Relaxed structures from a DFT study of Ge on Si's site at the antiphase boundary on (110) in SiC (F-43m)

They can include metastable forms and reference structures, such as a clean host or a free molecule. Learned potentials proposed many of the starting structures, and made any amorphous part.

A guest at one site (C176GeSi175), relaxed in r2SCAN:
352
Lattice="6.1609 -8.7129 0 6.1609 8.7129 0 0 0 34.0665" pbc="T T T"
Si 4.621 -6.33 0.67
Si 7.701 -6.331 0.664
C 6.161 -5.241 0.677
Si 1.54 -1.974 0.668
Si 4.621 -1.975 0.669
Si 7.701 -1.974 0.671
Si 10.781 -1.975 0.669
C 3.081 -0.885 0.674
C 6.161 -0.884 0.677
C 9.241 -0.884 0.677
Si 4.62 2.383 0.67
Si 7.701 2.383 0.67
C 3.08 3.472 0.677
C 6.161 3.472 0.676
C 9.242 3.472 0.676
C 6.16 7.827 0.674
Si 6.161 -8.506 2.217
Si 3.081 -4.15 2.22
Si 6.162 -4.151 2.222
Si 9.24 -4.151 2.222
C 4.623 -3.065 2.202
C 7.701 -3.062 2.206
Si 3.08 0.207 2.217
Si 6.161 0.208 2.221
Si 9.241 0.207 2.221
C 1.54 1.295 2.193
C 4.62 1.295 2.205
C 7.701 1.295 2.205
C 10.782 1.295 2.205
Si 6.16 4.563 2.22
C 4.619 5.648 2.202
C 7.701 5.649 2.202
Si 4.622 -6.328 3.739
Si 7.701 -6.334 3.729
Si 1.54 -1.974 3.733
Si 4.621 -1.974 3.733
Si 7.701 -1.973 3.739
Si 10.781 -1.974 3.732
Si 4.62 2.385 3.739
Si 7.701 2.384 3.738
C 6.162 -5.242 3.778
C 3.085 -0.892 3.764
C 6.161 -0.885 3.774
C 9.241 -0.885 3.774
C 3.08 3.471 3.778
C 6.161 3.471 3.774
C 9.241 3.471 3.774
C 6.157 7.821 3.764
C 4.617 -3.058 5.249
C 1.54 1.248 5.198
C 4.624 5.655 5.248
Si 6.158 -8.512 5.314
Si 3.079 -4.143 5.325
Si 6.156 -4.138 5.329
Si 9.247 -4.138 5.329
C 7.701 -3.063 5.255
Si 3.084 0.201 5.314
Si 6.16 0.212 5.327
Si 9.242 0.212 5.327
C 4.619 1.294 5.254
C 7.701 1.293 5.253
C 10.783 1.294 5.254
Si 6.162 4.57 5.325
C 7.701 5.652 5.25
Ge 7.701 -6.363 6.798
Si 4.609 -6.334 6.779
Si 1.54 -1.982 6.776
Si 4.62 -1.981 6.776
Si 7.701 -1.981 6.778
Si 10.783 -1.981 6.776
Si 4.632 2.379 6.779
Si 7.701 2.375 6.777
C 6.113 -5.207 6.917
C 3.08 -0.888 6.907
C 6.161 -0.888 6.908
C 9.242 -0.888 6.908
C 3.128 3.506 6.917
C 6.169 3.47 6.907
C 9.234 3.47 6.907
C 6.162 7.825 6.907
C 6.154 -4.545 8.401
C 3.083 -0.206 8.398
C 6.16 -0.201 8.395
C 9.242 -0.201 8.395
C 3.088 4.168 8.401
C 6.162 4.157 8.395
C 9.241 4.157 8.395
C 6.158 8.508 8.398
Si 4.616 -3.456 8.529
Si 7.701 -3.459 8.527
Si 4.622 0.894 8.525
Si 7.701 0.893 8.524
Si 10.78 0.894 8.525
Si 4.626 5.257 8.529
Si 7.701 5.25 8.525
Si 1.54 0.865 8.557
Si 6.158 -5.653 9.976
Si 3.082 -1.303 9.981
Si 6.161 -1.299 9.977
Si 9.241 -1.299 9.977
Si 3.084 3.059 9.976
Si 6.162 3.057 9.975
Si 9.241 3.057 9.975
Si 6.159 7.411 9.981
C 4.62 -2.38 10.055
C 7.701 -2.38 10.053
C 1.54 1.976 10.054
C 4.621 1.975 10.051
C 7.701 1.974 10.05
C 10.781 1.975 10.051
C 4.622 6.333 10.055
C 7.701 6.331 10.051
C 6.161 -4.56 11.53
C 3.08 -0.202 11.53
C 6.161 -0.203 11.529
C 9.242 -0.203 11.529
C 3.08 4.153 11.53
C 6.161 4.153 11.529
C 9.241 4.153 11.529
C 6.162 8.511 11.53
Si 4.621 -3.473 11.566
Si 7.701 -3.472 11.565
Si 1.54 0.885 11.57
Si 4.621 0.884 11.565
Si 7.701 0.884 11.564
Si 10.781 0.884 11.565
Si 4.621 5.24 11.566
Si 7.701 5.239 11.565
Si 6.161 -5.652 13.083
C 4.621 -2.384 13.098
C 7.701 -2.384 13.098
Si 3.08 -1.296 13.082
Si 6.161 -1.296 13.081
Si 9.241 -1.296 13.082
C 1.54 1.974 13.101
C 4.62 1.973 13.098
C 7.701 1.972 13.098
C 10.782 1.973 13.098
Si 3.081 3.061 13.082
Si 6.161 3.06 13.081
Si 9.241 3.06 13.081
C 4.621 6.329 13.098
C 7.701 6.329 13.098
Si 6.161 7.417 13.082
C 6.161 -4.561 14.626
Si 4.621 -3.472 14.633
Si 7.701 -3.472 14.632
C 3.08 -0.205 14.626
C 6.161 -0.205 14.625
C 9.241 -0.205 14.625
Si 1.54 0.884 14.634
Si 4.621 0.885 14.632
Si 7.701 0.884 14.632
Si 10.782 0.885 14.632
C 3.08 4.152 14.626
C 6.161 4.151 14.625
C 9.241 4.151 14.625
Si 4.621 5.241 14.633
Si 7.701 5.241 14.632
C 6.161 8.508 14.626
Si 6.161 -5.652 16.17
C 4.621 -2.384 16.169
C 7.701 -2.384 16.169
Si 3.08 -1.295 16.17
Si 6.161 -1.295 16.169
Si 9.241 -1.295 16.169
C 1.54 1.973 16.17
C 4.621 1.973 16.169
C 7.701 1.972 16.169
C 10.782 1.973 16.169
Si 3.08 3.061 16.17
Si 6.161 3.061 16.169
Si 9.241 3.061 16.169
C 4.621 6.329 16.169
C 7.701 6.329 16.169
Si 6.161 7.418 16.17
C 6.161 -4.562 17.713
Si 4.621 -3.472 17.706
Si 7.701 -3.472 17.706
C 3.08 -0.205 17.713
C 6.161 -0.205 17.713
C 9.241 -0.205 17.713
Si 1.54 0.884 17.707
Si 4.621 0.884 17.706
Si 7.701 0.884 17.706
Si 10.782 0.884 17.706
C 3.08 4.151 17.713
C 6.161 4.151 17.713
C 9.241 4.151 17.713
Si 4.621 5.241 17.706
Si 7.701 5.241 17.706
C 6.161 8.508 17.713
C 4.621 -2.384 19.24
C 7.701 -2.384 19.24
C 1.54 1.972 19.24
C 4.621 1.972 19.24
C 7.701 1.972 19.24
C 10.782 1.972 19.24
C 4.621 6.328 19.24
C 7.701 6.328 19.24
Si 6.161 -5.653 19.257
Si 3.08 -1.297 19.257
Si 6.161 -1.297 19.257
Si 9.241 -1.297 19.257
Si 3.08 3.06 19.257
Si 6.161 3.06 19.257
Si 9.241 3.06 19.257
Si 6.161 7.416 19.257
C 6.161 -4.56 20.809
Si 4.621 -3.473 20.773
Si 7.701 -3.473 20.773
C 3.08 -0.204 20.809
C 6.161 -0.204 20.809
C 9.241 -0.204 20.809
Si 1.54 0.883 20.773
Si 4.621 0.883 20.773
Si 7.701 0.883 20.773
Si 10.782 0.883 20.773
C 3.08 4.153 20.809
C 6.161 4.152 20.809
C 9.241 4.152 20.809
Si 4.621 5.239 20.773
Si 7.701 5.239 20.773
C 6.161 8.509 20.809
C 4.621 -2.382 22.286
C 7.701 -2.382 22.286
C 1.54 1.974 22.286
C 4.621 1.974 22.286
C 7.701 1.974 22.286
C 10.781 1.974 22.286
C 4.621 6.331 22.286
C 7.701 6.331 22.286
Si 6.161 -5.657 22.361
Si 3.08 -1.301 22.361
Si 6.161 -1.301 22.361
Si 9.241 -1.301 22.361
Si 3.08 3.056 22.361
Si 6.161 3.056 22.361
Si 9.241 3.056 22.361
Si 6.161 7.412 22.361
Si 4.621 -3.464 23.811
Si 7.701 -3.464 23.811
Si 1.54 0.893 23.811
Si 4.621 0.893 23.811
Si 7.701 0.893 23.811
Si 10.782 0.893 23.811
Si 4.621 5.249 23.811
Si 7.701 5.249 23.811
C 6.161 -4.557 23.941
C 3.08 -0.201 23.941
C 6.161 -0.201 23.941
C 9.241 -0.201 23.941
C 3.08 4.155 23.941
C 6.161 4.155 23.941
C 9.241 4.155 23.941
C 6.161 8.512 23.941
C 6.161 -5.245 25.427
C 3.08 -0.889 25.427
C 6.161 -0.889 25.427
C 9.241 -0.889 25.427
C 3.08 3.468 25.427
C 6.161 3.468 25.427
C 9.241 3.468 25.427
C 6.161 7.824 25.427
Si 4.621 -6.339 25.557
Si 7.701 -6.339 25.557
Si 1.54 -1.982 25.557
Si 4.621 -1.982 25.557
Si 7.701 -1.982 25.557
Si 10.782 -1.982 25.557
Si 4.621 2.374 25.557
Si 7.701 2.374 25.557
Si 6.161 -8.502 27.007
Si 3.08 -4.146 27.007
Si 6.161 -4.145 27.007
Si 9.241 -4.145 27.007
Si 3.08 0.211 27.007
Si 6.161 0.211 27.008
Si 9.241 0.211 27.008
Si 6.161 4.567 27.007
C 4.621 -3.064 27.081
C 7.701 -3.064 27.082
C 1.54 1.293 27.081
C 4.621 1.293 27.082
C 7.701 1.293 27.082
C 10.782 1.293 27.082
C 4.621 5.649 27.081
C 7.701 5.649 27.081
Si 4.621 -6.329 28.595
Si 7.701 -6.329 28.594
C 6.161 -5.242 28.559
Si 1.54 -1.973 28.595
Si 4.621 -1.973 28.595
Si 7.701 -1.973 28.595
Si 10.782 -1.973 28.595
C 3.08 -0.886 28.559
C 6.161 -0.886 28.559
C 9.241 -0.886 28.559
Si 4.621 2.384 28.595
Si 7.701 2.384 28.595
C 3.08 3.471 28.559
C 6.161 3.471 28.559
C 9.241 3.471 28.559
C 6.161 7.827 28.559
Si 6.161 -8.506 30.111
Si 3.08 -4.15 30.111
Si 6.161 -4.149 30.112
Si 9.241 -4.149 30.112
C 4.621 -3.062 30.128
C 7.701 -3.062 30.128
Si 3.08 0.207 30.111
Si 6.161 0.207 30.112
Si 9.241 0.207 30.112
C 1.54 1.295 30.126
C 4.621 1.295 30.128
C 7.701 1.295 30.128
C 10.782 1.295 30.128
Si 6.161 4.563 30.111
C 4.621 5.651 30.128
C 7.701 5.651 30.127
Si 4.621 -6.33 31.662
Si 7.701 -6.33 31.66
C 6.161 -5.241 31.655
Si 1.54 -1.974 31.661
Si 4.621 -1.974 31.662
Si 7.701 -1.974 31.663
Si 10.782 -1.974 31.662
C 3.081 -0.885 31.654
C 6.161 -0.884 31.655
C 9.241 -0.884 31.655
Si 4.62 2.383 31.662
Si 7.701 2.383 31.662
C 3.08 3.472 31.655
C 6.161 3.472 31.655
C 9.241 3.472 31.655
C 6.161 7.828 31.654
Si 6.161 -8.508 33.197
Si 3.081 -4.151 33.199
Si 6.161 -4.151 33.199
Si 9.241 -4.151 33.199
C 4.621 -3.062 33.198
C 7.701 -3.062 33.2
Si 3.08 0.205 33.197
Si 6.161 0.206 33.2
Si 9.241 0.206 33.2
C 1.54 1.294 33.195
C 4.62 1.294 33.199
C 7.701 1.294 33.199
C 10.782 1.294 33.199
Si 6.161 4.562 33.199
C 4.62 5.651 33.198
C 7.701 5.65 33.198

A guest at one site (C176GeSi175), relaxed in r2SCAN:
352
Lattice="6.1609 -8.7129 0 6.1609 8.7129 0 0 0 34.0665" pbc="T T T"
Si 4.621 -6.329 0.667
Si 7.7 -6.329 0.667
C 6.161 -5.239 0.675
Si 1.54 -1.972 0.665
Si 4.62 -1.972 0.669
Si 7.701 -1.972 0.669
Si 10.781 -1.972 0.665
C 3.08 -0.882 0.676
C 6.16 -0.882 0.676
C 9.241 -0.882 0.676
Si 4.62 2.384 0.669
Si 7.701 2.384 0.669
C 3.079 3.472 0.673
C 6.161 3.473 0.674
C 9.242 3.472 0.673
C 6.161 7.83 0.663
Si 6.16 -8.505 2.203
Si 3.079 -4.147 2.215
Si 6.16 -4.147 2.219
Si 9.241 -4.147 2.215
C 4.62 -3.06 2.203
C 7.701 -3.06 2.203
Si 3.08 0.209 2.22
Si 6.16 0.209 2.221
Si 9.241 0.209 2.22
C 1.54 1.298 2.203
C 4.62 1.298 2.205
C 7.701 1.297 2.205
C 10.781 1.298 2.203
Si 6.16 4.565 2.217
C 4.618 5.649 2.195
C 7.703 5.649 2.195
Si 4.612 -6.317 3.731
Si 7.709 -6.317 3.731
Si 1.544 -1.979 3.727
Si 4.62 -1.971 3.738
Si 7.7 -1.971 3.738
Si 10.777 -1.979 3.727
Si 4.622 2.388 3.737
Si 7.699 2.388 3.737
C 6.16 7.795 3.715
C 6.16 -5.24 3.773
C 3.08 -0.884 3.774
C 6.16 -0.884 3.774
C 9.241 -0.884 3.774
C 3.086 3.481 3.769
C 6.16 3.476 3.773
C 9.235 3.481 3.769
Ge 6.16 -8.51 5.337
Si 3.078 -4.141 5.328
Si 6.16 -4.145 5.327
Si 9.243 -4.141 5.328
C 4.62 -3.062 5.253
C 7.701 -3.062 5.253
Si 3.094 0.216 5.326
Si 6.16 0.213 5.327
Si 9.227 0.216 5.326
C 1.595 1.333 5.252
C 4.628 1.297 5.253
C 7.692 1.297 5.253
C 10.726 1.333 5.252
Si 6.16 4.571 5.327
C 4.622 5.655 5.253
C 7.699 5.655 5.253
Si 4.611 -6.329 6.785
Si 7.71 -6.328 6.785
Si 1.552 -1.996 6.791
Si 4.62 -1.982 6.779
Si 7.7 -1.982 6.779
Si 10.768 -1.996 6.791
Si 4.622 2.377 6.78
Si 7.699 2.377 6.78
C 6.16 -5.245 6.907
C 3.08 -0.886 6.907
C 6.16 -0.889 6.909
C 9.24 -0.886 6.907
C 3.084 3.475 6.916
C 6.16 3.471 6.91
C 9.237 3.475 6.916
C 6.16 7.771 6.977
C 6.161 -4.558 8.396
C 3.08 -0.201 8.396
C 6.16 -0.201 8.396
C 9.24 -0.201 8.396
C 3.078 4.153 8.405
C 6.161 4.157 8.397
C 9.243 4.153 8.405
C 6.16 8.506 8.417
Si 4.62 -3.464 8.528
Si 7.701 -3.464 8.528
Si 1.539 0.891 8.529
Si 4.62 0.893 8.526
Si 7.701 0.893 8.526
Si 10.781 0.891 8.529
Si 4.614 5.244 8.535
Si 7.707 5.243 8.535
Si 6.161 -5.658 9.978
Si 3.08 -1.301 9.978
Si 6.161 -1.301 9.977
Si 9.241 -1.301 9.978
Si 3.079 3.053 9.981
Si 6.161 3.055 9.978
Si 9.243 3.053 9.981
Si 6.161 7.411 9.992
C 4.621 -2.383 10.052
C 7.7 -2.383 10.052
C 1.539 1.972 10.054
C 4.62 1.973 10.052
C 7.701 1.973 10.052
C 10.782 1.972 10.054
C 4.62 6.33 10.056
C 7.701 6.33 10.056
C 6.161 -4.562 11.53
C 3.08 -0.205 11.53
C 6.161 -0.205 11.53
C 9.241 -0.205 11.53
C 3.08 4.151 11.531
C 6.161 4.151 11.53
C 9.242 4.151 11.531
C 6.161 8.507 11.539
Si 4.621 -3.474 11.566
Si 7.701 -3.474 11.566
Si 1.54 0.881 11.568
Si 4.621 0.882 11.566
Si 7.701 0.882 11.566
Si 10.782 0.881 11.568
Si 4.62 5.238 11.568
Si 7.701 5.238 11.568
Si 6.161 -5.654 13.083
C 4.621 -2.386 13.099
C 7.701 -2.386 13.099
Si 3.08 -1.298 13.083
Si 6.161 -1.298 13.082
Si 9.241 -1.298 13.083
C 1.54 1.971 13.1
C 4.62 1.971 13.099
C 7.701 1.971 13.099
C 10.781 1.971 13.1
Si 3.08 3.059 13.083
Si 6.161 3.058 13.083
Si 9.241 3.059 13.083
C 4.62 6.327 13.101
C 7.701 6.327 13.101
Si 6.161 7.414 13.087
C 6.161 -4.563 14.626
Si 4.621 -3.474 14.633
Si 7.701 -3.474 14.633
C 3.08 -0.207 14.626
C 6.161 -0.207 14.626
C 9.241 -0.207 14.626
Si 1.54 0.883 14.634
Si 4.621 0.883 14.633
Si 7.701 0.883 14.633
Si 10.782 0.883 14.634
C 3.08 4.15 14.627
C 6.161 4.15 14.626
C 9.241 4.15 14.627
Si 4.62 5.239 14.634
Si 7.701 5.239 14.634
C 6.161 8.506 14.629
Si 6.161 -5.653 16.17
C 4.621 -2.385 16.17
C 7.701 -2.385 16.17
Si 3.08 -1.297 16.17
Si 6.161 -1.297 16.17
Si 9.241 -1.297 16.17
C 1.54 1.971 16.17
C 4.621 1.971 16.17
C 7.701 1.971 16.17
C 10.782 1.971 16.17
Si 3.08 3.06 16.17
Si 6.161 3.06 16.17
Si 9.241 3.06 16.17
C 4.621 6.327 16.171
C 7.701 6.327 16.171
Si 6.161 7.416 16.172
C 6.161 -4.563 17.714
Si 4.621 -3.473 17.707
Si 7.701 -3.473 17.707
C 3.08 -0.206 17.714
C 6.161 -0.206 17.713
C 9.241 -0.206 17.714
Si 1.54 0.883 17.707
Si 4.621 0.883 17.707
Si 7.701 0.883 17.707
Si 10.782 0.883 17.707
C 6.161 4.15 17.714
C 3.08 4.15 17.714
C 9.241 4.15 17.714
Si 4.621 5.239 17.707
Si 7.701 5.239 17.707
C 6.161 8.507 17.715
C 4.621 -2.385 19.241
C 7.701 -2.385 19.241
C 1.54 1.971 19.241
C 4.621 1.971 19.241
C 7.701 1.971 19.241
C 10.782 1.971 19.241
C 4.621 6.328 19.241
C 7.701 6.328 19.241
Si 6.161 -5.654 19.257
Si 3.08 -1.298 19.257
Si 6.161 -1.298 19.257
Si 9.241 -1.298 19.257
Si 3.081 3.059 19.257
Si 6.161 3.059 19.257
Si 9.241 3.059 19.257
Si 6.161 7.415 19.258
C 6.161 -4.561 20.809
Si 4.621 -3.474 20.773
Si 7.701 -3.474 20.773
C 3.081 -0.205 20.809
C 6.161 -0.205 20.809
C 9.241 -0.205 20.809
Si 1.54 0.882 20.773
Si 4.621 0.882 20.773
Si 7.701 0.882 20.773
Si 10.782 0.882 20.773
C 3.081 4.152 20.809
C 6.161 4.152 20.809
C 9.241 4.152 20.809
Si 4.621 5.239 20.773
Si 7.701 5.239 20.773
C 6.161 8.508 20.809
C 4.621 -2.383 22.286
C 7.701 -2.383 22.286
C 1.54 1.974 22.286
C 4.621 1.974 22.286
C 7.701 1.974 22.286
C 10.782 1.974 22.286
C 4.621 6.33 22.286
C 7.701 6.33 22.286
Si 6.161 -5.657 22.361
Si 3.081 -1.301 22.361
Si 6.161 -1.301 22.361
Si 9.242 -1.301 22.361
Si 3.081 3.055 22.361
Si 6.161 3.055 22.361
Si 9.241 3.055 22.361
Si 6.161 7.412 22.361
Si 4.621 -3.464 23.811
Si 7.701 -3.464 23.811
Si 1.54 0.893 23.81
Si 4.621 0.892 23.811
Si 7.701 0.892 23.811
Si 10.782 0.893 23.81
Si 4.621 5.249 23.81
Si 7.701 5.249 23.81
C 6.161 -4.557 23.941
C 3.081 -0.201 23.941
C 6.161 -0.201 23.941
C 9.242 -0.201 23.941
C 3.081 4.155 23.941
C 6.161 4.155 23.941
C 9.241 4.155 23.941
C 6.161 8.512 23.94
C 6.161 -5.245 25.427
C 3.081 -0.888 25.427
C 6.161 -0.889 25.427
C 9.241 -0.888 25.427
C 3.08 3.468 25.426
C 6.161 3.468 25.427
C 9.241 3.468 25.426
C 6.161 7.824 25.426
Si 4.621 -6.338 25.557
Si 7.701 -6.338 25.556
Si 1.54 -1.982 25.556
Si 4.621 -1.982 25.557
Si 7.701 -1.982 25.557
Si 10.782 -1.982 25.556
Si 4.621 2.374 25.557
Si 7.701 2.374 25.557
Si 6.161 -8.501 27.006
Si 3.08 -4.145 27.006
Si 6.161 -4.145 27.007
Si 9.241 -4.145 27.006
Si 3.08 0.211 27.006
Si 6.161 0.211 27.007
Si 9.241 0.211 27.006
Si 6.161 4.568 27.006
C 4.621 -3.063 27.081
C 7.701 -3.063 27.081
C 1.54 1.293 27.081
C 4.621 1.293 27.081
C 7.701 1.293 27.081
C 10.782 1.293 27.081
C 4.621 5.649 27.08
C 7.701 5.649 27.08
Si 4.621 -6.328 28.594
Si 7.701 -6.328 28.594
C 6.161 -5.241 28.558
Si 1.54 -1.972 28.593
Si 4.621 -1.972 28.594
Si 7.701 -1.972 28.594
Si 10.782 -1.972 28.593
C 3.08 -0.885 28.558
C 6.161 -0.885 28.558
C 9.241 -0.885 28.558
Si 4.621 2.385 28.594
Si 7.701 2.385 28.594
C 3.08 3.471 28.558
C 6.161 3.471 28.558
C 9.241 3.471 28.558
C 6.161 7.828 28.556
Si 6.161 -8.505 30.108
Si 3.08 -4.148 30.11
Si 6.161 -4.148 30.11
Si 9.241 -4.148 30.11
C 4.621 -3.06 30.127
C 7.701 -3.06 30.127
Si 3.08 0.208 30.11
Si 6.161 0.208 30.111
Si 9.241 0.208 30.11
C 1.54 1.296 30.126
C 4.621 1.296 30.127
C 7.701 1.296 30.127
C 10.782 1.296 30.126
Si 6.161 4.564 30.11
C 4.621 5.652 30.126
C 7.701 5.652 30.126
C 6.161 7.829 31.649
Si 4.62 -6.329 31.66
Si 7.701 -6.329 31.66
C 6.161 -5.239 31.654
Si 1.54 -1.973 31.659
Si 4.62 -1.972 31.661
Si 7.701 -1.972 31.661
Si 10.781 -1.973 31.659
C 3.08 -0.883 31.654
C 6.161 -0.883 31.654
C 9.241 -0.883 31.654
Si 4.62 2.384 31.661
Si 7.701 2.384 31.661
C 3.08 3.473 31.653
C 6.161 3.473 31.653
C 9.241 3.473 31.653
Si 6.161 -8.506 33.191
Si 3.08 -4.15 33.197
Si 6.161 -4.149 33.198
Si 9.241 -4.15 33.197
C 4.62 -3.06 33.198
C 7.701 -3.06 33.198
Si 3.08 0.207 33.198
Si 6.161 0.207 33.198
Si 9.241 0.207 33.198
C 1.54 1.296 33.196
C 4.62 1.296 33.198
C 7.701 1.296 33.198
C 10.782 1.296 33.196
Si 6.161 4.563 33.197
C 4.62 5.652 33.196
C 7.701 5.652 33.196
